Relaxed structures from a DFT study of Al substituting for Ni at the asymmetric 52.2° grain boundary (3 -4 0)/(2 -11 10) (Σ75) in CsCl-type NiAl

They can include metastable forms and reference structures, such as a clean host or a free molecule. Learned potentials proposed many of the starting structures, and made any amorphous part.

A form of the boundary (Al165Ni149), relaxed in r2SCAN:
314
Lattice="8.5913 0 0.005 -2.8638 14.3188 0.0101 -2.3852 -7.9856 31.1633" pbc="T T T"
Al 0 0 0
Al 2.878 -0.001 0.001
Ni -1.423 12.315 0.344
Ni 1.449 12.318 0.358
Ni 4.306 12.326 0.355
Al 0.003 10.3 0.544
Al 2.894 10.307 0.578
Al 5.735 10.302 0.564
Ni -1.438 8.297 0.888
Ni 1.426 8.322 0.851
Ni 4.322 8.294 0.854
Al -0.003 6.311 1.151
Al 2.846 6.315 1.164
Al 5.723 6.305 1.153
Ni 4.256 4.32 1.447
Ni 7.162 4.319 1.44
Ni 1.421 4.291 1.457
Al -0.002 2.285 1.645
Al 2.847 2.287 1.646
Al 5.705 2.308 1.646
Ni 1.448 0.269 1.993
Ni 4.323 0.297 2.013
Ni 7.124 0.315 1.963
Al 0.029 12.628 2.33
Al 2.894 12.614 2.342
Al 5.733 12.621 2.353
Ni -1.414 10.638 2.529
Ni 1.395 10.605 2.514
Ni 4.392 10.596 2.583
Al 2.87 8.596 2.814
Al -0.027 8.611 2.911
Al 5.773 8.598 2.945
Ni -1.437 6.561 3.168
Ni 1.372 6.635 3.204
Ni 4.307 6.623 3.2
Al 5.677 4.622 3.418
Al 0.006 4.599 3.45
Al 2.814 4.638 3.471
Ni 1.412 2.554 3.616
Ni 4.26 2.616 3.591
Ni 7.143 2.596 3.589
Al -0.061 0.561 3.907
Al 2.932 0.593 3.999
Al 5.721 0.553 4.063
Al 2.877 10.876 4.409
Ni -1.347 12.919 4.36
Ni 1.467 12.856 4.406
Al 0.029 10.858 4.528
Ni 4.326 12.881 4.463
Al -2.734 10.846 4.621
Ni 4.197 8.818 4.821
Ni 1.509 8.883 4.821
Al 2.806 6.895 5.165
Al -0.08 6.955 5.232
Al 5.728 6.877 5.261
Ni -1.468 4.868 5.377
Al 5.711 2.876 5.474
Ni 4.198 4.876 5.529
Al -0.065 2.897 5.625
Al 2.738 2.919 5.594
Ni 1.305 5.02 5.581
Ni 1.32 0.921 5.722
Ni 7.237 0.757 6.042
Al 0.187 -1.162 6.39
Al 2.961 -0.89 6.439
Ni -2.467 9.098 6.356
Ni 1.595 10.963 6.443
Al 5.913 -1.424 6.582
Al -0.079 9.208 6.644
Al 4.103 10.38 6.62
Ni -1.121 11.326 6.559
Al 5.149 0.968 7.276
Al 4.367 7.786 7.429
Ni 2.867 1.488 7.458
Ni 6.856 2.895 7.519
Al 2.792 5.557 7.525
Al 4.318 3.455 7.638
Al -0.399 4.948 7.562
Ni 5.578 5.541 7.636
Ni 0.861 7.088 7.65
Al 0.432 1.387 7.858
Al -1.585 7.538 7.965
Al 2.071 9.199 8.171
Al -2.462 10.343 8.393
Ni 3.324 11.244 8.599
Al 0.921 11.701 8.58
Ni 1.513 -1.788 8.684
Al -0.82 -1.219 8.881
Ni 5.398 -0.654 9.054
Al 3.008 0.026 9.192
Al 6.87 1.33 9.367
Al 2.192 2.734 9.403
Ni 2.825 7.287 9.413
Ni 4.516 1.931 9.455
Ni -0.171 3.318 9.509
Al 6.063 4.012 9.586
Ni 3.679 4.69 9.641
Al 1.254 5.386 9.738
Ni -1.106 6.02 9.755
Al 5.114 6.678 9.875
Al 0.321 8.061 9.986
Al 4.053 9.345 10.173
Ni -2.107 8.709 10.26
Ni 1.67 10.113 10.429
Al -0.744 10.723 10.502
Ni -3.152 11.341 10.535
Al 5.937 -2.25 10.81
Ni 3.523 -1.624 10.835
Al 1.136 -0.921 10.922
Ni -1.237 -0.283 11.127
Al 4.994 0.381 11.229
Ni 2.649 1.091 11.346
Al 0.259 1.718 11.282
Ni 6.445 2.425 11.455
Al 4.067 3.107 11.532
Ni 1.665 3.747 11.551
Al -0.7 4.418 11.655
Ni 5.499 5.1 11.738
Al 3.115 5.796 11.764
Ni 0.704 6.42 11.929
Al -1.637 7.087 12.007
Ni 4.583 7.775 12.072
Al 2.181 8.396 12.121
Ni -0.18 9.077 12.252
Al -2.598 9.771 12.412
Ni 3.592 10.374 12.469
Al 4.068 -3.229 12.639
Ni 1.697 -2.548 12.719
Al -0.699 -1.924 12.826
Ni 5.507 -1.227 12.985
Al 3.105 -0.563 13.061
Ni 0.718 0.123 13.094
Al -1.668 0.795 13.25
Ni 4.524 1.477 13.349
Al 2.14 2.151 13.429
Ni -0.236 2.796 13.488
Al 5.968 3.48 13.599
Ni 3.573 4.159 13.674
Al 1.204 4.81 13.744
Ni -1.182 5.477 13.832
Al 5.024 6.156 13.926
Ni 2.653 6.82 13.976
Al 0.258 7.478 14.111
Ni -2.12 8.159 14.231
Al 4.074 8.81 14.311
Ni 1.678 9.457 14.401
Al -0.696 10.152 14.52
Ni -0.221 -3.509 14.617
Al 5.987 -2.867 14.723
Ni 3.62 -2.167 14.841
Al 1.207 -1.499 14.936
Ni -1.175 -0.847 15.027
Al 5.019 -0.165 15.145
Ni 2.632 0.513 15.229
Al 0.245 1.157 15.309
Ni -2.159 1.829 15.404
Al 4.062 2.527 15.502
Ni 1.68 3.179 15.586
Al -0.702 3.832 15.654
Ni 5.52 4.53 15.753
Al 3.116 5.202 15.847
Ni 0.729 5.845 15.927
Al -1.659 6.524 16.011
Ni 4.536 7.206 16.129
Al 2.154 7.857 16.22
Ni -0.259 8.525 16.315
Al -2.626 9.226 16.433
Ni 3.582 9.868 16.539
Al 4.056 -3.794 16.636
Ni 1.683 -3.098 16.755
Al -0.714 -2.451 16.845
Ni 5.48 -1.8 16.925
Al 3.103 -1.119 17.045
Ni 0.708 -0.461 17.18
Al -1.664 0.203 17.23
Ni 4.542 0.882 17.324
Al 2.156 1.548 17.412
Ni -0.213 2.2 17.482
Al -2.607 2.879 17.557
Ni 3.596 3.562 17.669
Al 1.22 4.208 17.728
Ni -1.163 4.882 17.807
Al 5.029 5.564 17.906
Ni 2.643 6.236 18.062
Al 0.255 6.922 18.095
Ni -2.146 7.586 18.171
Al 4.06 8.283 18.33
Ni 1.663 8.907 18.437
Al 2.156 -4.731 18.507
Ni -0.232 -4.015 18.688
Al 5.958 -3.412 18.744
Ni 3.54 -2.718 18.904
Al 1.18 -2.037 19.035
Ni -1.223 -1.416 19.084
Al 4.998 -0.728 19.149
Ni 2.656 -0.061 19.227
Al 0.246 0.563 19.392
Ni -2.139 1.258 19.418
Al 4.06 1.941 19.501
Ni 1.695 2.612 19.606
Al -0.706 3.252 19.624
Ni -3.085 3.934 19.701
Ni 0.711 5.268 19.81
Al 3.102 4.64 19.874
Al -1.633 5.978 19.927
Ni 4.597 6.642 20.029
Al 2.224 7.279 20.235
Ni -0.163 7.982 20.322
Al -2.577 8.609 20.346
Ni 6.512 -4.983 20.621
Al 4.104 -4.364 20.654
Ni 1.69 -3.754 20.727
Ni 5.467 -2.351 20.897
Al -0.692 -2.986 20.983
Al 3.04 -1.702 21.17
Al -1.753 -0.319 21.281
Ni 4.466 0.339 21.401
Al 2.106 0.973 21.418
Ni -0.319 1.669 21.515
Al -2.703 2.347 21.571
Ni 3.532 3.041 21.647
Ni 0.536 -0.929 21.743
Ni -1.155 4.427 21.701
Al 1.168 3.625 21.753
Al -3.51 5.029 21.79
Al 0.352 6.333 21.964
Ni -2.038 7.013 22.102
Al 4.181 7.577 22.275
Ni 1.847 8.146 22.472
Al 2.44 -5.342 22.576
Ni 0.037 -4.885 22.557
Al 5.822 -3.984 22.763
Al 1.289 -2.84 22.985
Al 4.946 -1.179 23.191
Al 2.928 4.972 23.298
Ni 2.499 -0.729 23.506
Ni -2.218 0.818 23.521
Al -0.958 2.904 23.519
Al 0.569 0.801 23.631
Al 3.76 1.411 23.594
Ni -3.495 3.464 23.637
Al -1.007 -1.428 23.727
Ni 0.494 4.871 23.698
Al -1.789 5.391 23.88
Al -0.742 -4.021 24.536
Al 3.439 -2.849 24.512
Ni 4.481 -4.968 24.597
Al -2.553 7.783 24.574
Ni 1.766 -4.604 24.713
Al 0.4 7.249 24.717
Ni 5.827 -2.74 24.8
Al 3.173 7.521 24.766
Ni -3.876 5.602 25.114
Ni 2.041 5.437 25.434
Al 3.425 3.462 25.531
Ni 2.055 1.339 25.575
Ni -0.838 1.483 25.627
Al 0.622 3.439 25.562
Al -2.35 3.483 25.682
Ni 4.828 1.491 25.779
Al 3.44 -0.596 25.924
Al -2.368 -0.518 25.896
Al 0.555 -0.536 25.991
Ni -0.836 -2.459 26.335
Ni 1.851 -2.524 26.336
Al 6.094 -4.487 26.535
Al 3.331 -4.499 26.629
Ni -0.965 -6.522 26.693
Al 0.484 -4.517 26.747
Ni 4.707 -6.56 26.796
Ni 1.893 -6.497 26.751
Al -2.36 5.806 27.093
Al 0.429 5.766 27.157
Al 3.421 5.797 27.249
Ni 1.949 3.804 27.54
Ni -0.899 3.743 27.565
Ni -3.783 3.763 27.567
Al -2.316 1.737 27.738
Al 0.546 1.721 27.685
Al 3.354 1.76 27.706
Ni -0.947 -0.264 27.956
Ni 1.988 -0.276 27.952
Ni 4.797 -0.202 27.988
Al 3.387 -2.252 28.246
Al -2.413 -2.239 28.212
Al 0.49 -2.237 28.342
Ni 4.775 -4.279 28.627
Ni -1.031 -4.237 28.573
Ni 1.965 -4.246 28.642
Al -2.372 -6.263 28.803
Al 0.466 -6.255 28.815
Al 3.331 -6.269 28.826
Ni -0.963 6.062 29.143
Ni -3.763 6.044 29.193
Ni 1.912 6.089 29.163
Al -2.345 4.051 29.51
Al 0.514 4.072 29.51
Al 3.362 4.074 29.511
Ni -3.801 2.04 29.716
Ni -0.896 2.039 29.709
Ni 1.939 2.068 29.7
Al 0.514 0.043 29.992
Al 3.363 0.048 30.005
Al -2.362 0.053 30.003
Ni 1.935 -1.963 30.306
Ni -0.961 -1.936 30.303
Ni 4.798 -1.938 30.268
Al -2.374 -3.943 30.592
Al 0.466 -3.948 30.578
Al 3.357 -3.941 30.612
Ni -0.946 -5.968 30.801
Ni 1.912 -5.959 30.798
Ni 4.784 -5.956 30.812
Al 3.346 -7.959 31.145

A form of the boundary (Al165Ni149), relaxed in r2SCAN:
314
Lattice="8.5913 0 0.007 -2.8638 14.3188 0.0005 -2.4472 -8.0586 31.1397" pbc="T T T"
Al 0 0 0
Al 2.878 -0.001 0.008
Ni -1.423 12.319 0.346
Ni 1.447 12.318 0.352
Ni 4.307 12.324 0.356
Al 0.003 10.301 0.539
Al 2.894 10.306 0.577
Al 5.735 10.302 0.564
Ni 1.428 8.323 0.843
Ni -1.436 8.298 0.888
Ni 4.319 8.291 0.855
Al 5.723 6.304 1.148
Al 0.002 6.313 1.154
Al 2.843 6.315 1.167
Ni 4.251 4.315 1.45
Ni 7.17 4.323 1.441
Ni 1.418 4.289 1.458
Al -0.007 2.284 1.645
Al 2.845 2.285 1.648
Al 5.714 2.311 1.656
Ni 1.442 0.269 1.998
Ni 4.326 0.307 2.025
Ni 7.126 0.314 1.978
Al 0.032 12.632 2.329
Al 2.89 12.617 2.341
Al 5.732 12.62 2.355
Ni -1.41 10.641 2.529
Ni 1.392 10.608 2.509
Ni 4.389 10.597 2.578
Al 2.866 8.595 2.812
Al -0.023 8.61 2.908
Al 5.776 8.603 2.937
Ni -1.44 6.567 3.157
Ni 1.367 6.628 3.227
Ni 4.316 6.624 3.195
Al 5.682 4.616 3.4
Al 0.011 4.596 3.462
Al 2.81 4.638 3.465
Ni 1.399 2.537 3.611
Ni 4.257 2.616 3.598
Ni 7.161 2.599 3.614
Al -0.059 0.558 3.923
Al 2.921 0.585 4.002
Al 5.718 0.556 4.074
Al 2.874 10.88 4.402
Ni -1.345 12.907 4.361
Ni 1.465 12.861 4.419
Al 0.031 10.859 4.529
Ni 4.323 12.883 4.461
Al -2.731 10.848 4.616
Ni 4.204 8.835 4.809
Ni 1.508 8.887 4.818
Al 2.826 6.913 5.156
Al -0.09 6.963 5.23
Al 5.724 6.893 5.257
Ni -1.492 4.878 5.351
Al 5.714 2.881 5.487
Ni 4.231 4.874 5.475
Al 2.745 2.898 5.566
Ni 1.327 5.059 5.578
Ni 1.317 0.915 5.74
Al -0.049 2.92 5.691
Ni 7.226 0.766 6.039
Ni -2.46 9.106 6.349
Al 0.18 -1.163 6.396
Ni 1.604 10.949 6.44
Al 2.954 -0.869 6.462
Al 5.913 -1.43 6.599
Al -0.083 9.215 6.643
Al 4.106 10.392 6.612
Ni -1.108 11.339 6.572
Al 5.131 0.946 7.279
Ni 2.85 1.467 7.514
Al 2.863 5.662 7.521
Al 4.395 7.837 7.452
Ni 6.79 2.851 7.562
Al 4.237 3.458 7.626
Ni 1.52 3.627 7.611
Al -0.513 4.98 7.555
Ni 5.544 5.531 7.623
Ni 0.843 7.109 7.632
Al 0.435 1.298 7.902
Al -1.592 7.538 7.966
Al 2.068 9.177 8.157
Al -2.46 10.349 8.388
Ni 3.306 11.214 8.596
Al 0.903 11.672 8.566
Ni 1.517 -1.767 8.711
Al -0.828 -1.275 8.894
Ni 5.408 -0.683 9.086
Al 3.062 -0.004 9.25
Al 6.881 1.268 9.384
Ni 4.58 1.936 9.437
Ni -0.17 3.231 9.505
Ni 2.781 7.28 9.462
Al 2.227 2.572 9.596
Al 6.05 3.996 9.581
Ni 3.638 4.629 9.647
Al 1.232 5.311 9.664
Ni -1.136 6.014 9.766
Al 5.078 6.632 9.867
Al 0.306 8.024 9.975
Ni -2.125 8.676 10.244
Al 4.042 9.321 10.172
Ni 1.655 10.082 10.418
Al -0.753 10.679 10.506
Ni -3.155 11.293 10.538
Al 5.936 -2.294 10.822
Ni 3.536 -1.691 10.835
Al 1.128 -0.979 10.953
Ni -1.244 -0.329 11.144
Al 4.947 0.37 11.235
Al 0.242 1.674 11.324
Ni 6.418 2.388 11.444
Al 4.048 3.041 11.537
Ni 1.638 3.755 11.583
Al -0.723 4.376 11.64
Ni 5.491 5.064 11.74
Al 3.098 5.752 11.752
Ni 0.693 6.357 11.898
Al -1.655 7.051 12.001
Ni 4.562 7.727 12.05
Al 2.165 8.349 12.102
Ni -0.188 9.021 12.244
Al -2.61 9.726 12.408
Ni 3.576 10.324 12.469
Al 1.185 11.042 12.641
Ni 1.686 -2.575 12.734
Al -0.731 -1.98 12.834
Ni 5.454 -1.249 12.972
Al 3.061 -0.558 12.998
Ni 0.662 0.062 13.118
Al -1.695 0.757 13.252
Ni 4.528 1.434 13.384
Al 2.138 2.069 13.351
Ni -0.233 2.747 13.472
Al 5.961 3.438 13.587
Ni 3.553 4.09 13.662
Al 1.181 4.772 13.755
Ni -1.204 5.436 13.822
Al 4.995 6.109 13.912
Ni 2.623 6.772 13.958
Al 0.235 7.427 14.1
Ni -2.151 8.111 14.226
Al 4.052 8.76 14.297
Ni 1.658 9.41 14.381
Al -0.718 10.1 14.511
Ni -0.243 -3.559 14.622
Al 5.956 -2.905 14.712
Ni 3.582 -2.201 14.821
Al 1.18 -1.545 14.939
Ni -1.2 -0.89 15.017
Al 4.993 -0.215 15.144
Ni 2.61 0.469 15.185
Al 0.222 1.116 15.311
Ni -2.182 1.786 15.403
Al 4.028 2.482 15.507
Ni 1.653 3.133 15.572
Al -0.723 3.784 15.629
Ni 5.488 4.481 15.733
Al 3.083 5.151 15.825
Ni 0.696 5.797 15.95
Al -1.687 6.481 15.992
Ni 4.505 7.157 16.119
Al 2.125 7.811 16.197
Ni -0.276 8.467 16.315
Al -2.65 9.171 16.423
Ni 3.548 9.825 16.514
Al 4.024 -3.834 16.625
Ni 1.648 -3.144 16.755
Al -0.746 -2.494 16.839
Ni 5.457 -1.845 16.909
Al 3.071 -1.161 17.036
Ni 0.683 -0.506 17.178
Al -1.689 0.157 17.224
Ni 4.509 0.83 17.313
Al 2.125 1.494 17.381
Ni -0.248 2.176 17.474
Al -2.655 2.828 17.548
Ni 3.539 3.519 17.664
Al 1.168 4.197 17.785
Ni -1.223 4.832 17.751
Al 5 5.509 17.884
Ni 2.643 6.205 18.018
Al 0.244 6.825 18.138
Ni -2.148 7.515 18.164
Al 4.037 8.247 18.302
Ni 1.619 8.841 18.401
Al 2.121 -4.776 18.495
Ni -0.27 -4.058 18.667
Al 5.915 -3.46 18.728
Ni 3.493 -2.755 18.892
Al 1.141 -2.083 19.033
Ni -1.257 -1.46 19.085
Al 4.961 -0.785 19.134
Ni 2.613 -0.091 19.238
Al 0.208 0.514 19.384
Ni -2.185 1.203 19.396
Al 4.028 1.89 19.495
Ni 1.667 2.511 19.553
Al -0.743 3.225 19.598
Ni -3.113 3.878 19.692
Al 3.063 4.592 19.812
Al -1.641 5.896 19.9
Ni 4.549 6.596 19.992
Al 2.177 7.246 20.182
Ni -0.23 7.957 20.301
Al -2.63 8.56 20.314
Ni 6.46 -5.027 20.598
Al 4.058 -4.413 20.63
Ni 1.651 -3.816 20.718
Ni 5.431 -2.41 20.892
Al -0.736 -3.055 20.964
Al 2.999 -1.758 21.161
Al -1.773 -0.366 21.268
Ni 4.442 0.252 21.37
Al 2.073 0.955 21.472
Ni -0.332 1.637 21.489
Al 1.078 3.694 21.54
Al -2.744 2.271 21.554
Ni 3.476 3.036 21.631
Ni 0.524 -1.013 21.674
Ni -1.275 4.33 21.698
Al -3.576 4.998 21.752
Al 0.243 6.27 21.886
Ni -2.103 6.949 22.049
Al 4.134 7.541 22.241
Ni 1.789 8.033 22.425
Ni 0 -4.948 22.54
Al 2.402 -5.405 22.57
Al 5.765 -4.083 22.748
Al 1.237 -2.911 22.979
Al 4.898 -1.272 23.169
Al 2.87 4.968 23.234
Ni 2.463 -0.843 23.504
Ni -2.238 0.735 23.513
Ni 1.786 2.639 23.524
Al -0.932 2.808 23.51
Al 0.443 0.604 23.614
Al 3.819 1.286 23.581
Ni -3.485 3.415 23.574
Ni 0.455 4.799 23.621
Al -1.089 -1.57 23.684
Al -1.825 5.32 23.857
Al -0.801 -4.126 24.524
Al 3.389 -2.948 24.493
Al -2.608 7.696 24.537
Ni 4.414 -5.073 24.563
Ni 1.701 -4.682 24.696
Al 0.352 7.135 24.674
Al 3.125 7.429 24.74
Ni 5.766 -2.84 24.787
Ni -3.921 5.5 25.096
Al 3.354 3.346 25.445
Ni 1.989 5.351 25.396
Ni 1.979 1.207 25.558
Al -2.408 3.385 25.648
Al 0.56 3.368 25.57
Ni -0.925 1.393 25.66
Ni 4.798 1.389 25.785
Al 3.396 -0.696 25.905
Al -2.419 -0.626 25.878
Al 0.48 -0.647 25.979
Ni -0.898 -2.569 26.327
Ni 1.797 -2.621 26.318
Al 6.036 -4.582 26.52
Al 3.274 -4.593 26.607
Ni -1.018 -6.616 26.675
Ni 1.84 -6.595 26.716
Al 0.431 -4.614 26.734
Ni 4.65 -6.64 26.775
Al -2.413 5.71 27.062
Al 0.385 5.681 27.133
Al 3.364 5.708 27.213
Ni -0.952 3.65 27.537
Ni -3.855 3.667 27.522
Ni 1.906 3.729 27.525
Al 0.496 1.628 27.67
Al -2.376 1.651 27.736
Al 3.295 1.67 27.673
Ni -1.01 -0.358 27.941
Ni 1.938 -0.361 27.908
Ni 4.745 -0.3 27.979
Al -2.47 -2.337 28.199
Al 3.329 -2.344 28.228
Al 0.44 -2.329 28.324
Ni 4.715 -4.375 28.606
Ni -1.084 -4.331 28.557
Ni 1.913 -4.342 28.627
Al -2.426 -6.354 28.78
Al 0.416 -6.351 28.795
Al 3.273 -6.366 28.807
Ni -1.02 5.959 29.111
Ni 1.864 5.998 29.137
Ni -3.82 5.953 29.158
Al -2.408 3.955 29.479
Al 0.461 3.981 29.488
Al 3.312 3.982 29.491
Ni -3.865 1.943 29.695
Ni -0.945 1.951 29.686
Ni 1.888 1.978 29.678
Al -2.418 -0.038 29.987
Al 0.463 -0.049 29.969
Al 3.303 -0.047 29.981
Ni 4.742 -2.032 30.247
Ni 1.878 -2.057 30.292
Ni -1.013 -2.025 30.281
Al -2.43 -4.036 30.571
Al 0.411 -4.04 30.559
Al 3.303 -4.035 30.596
Ni -1.001 -6.058 30.779
Ni 1.859 -6.051 30.784
Ni 4.729 -6.052 30.79
Al 3.291 -8.052 31.127
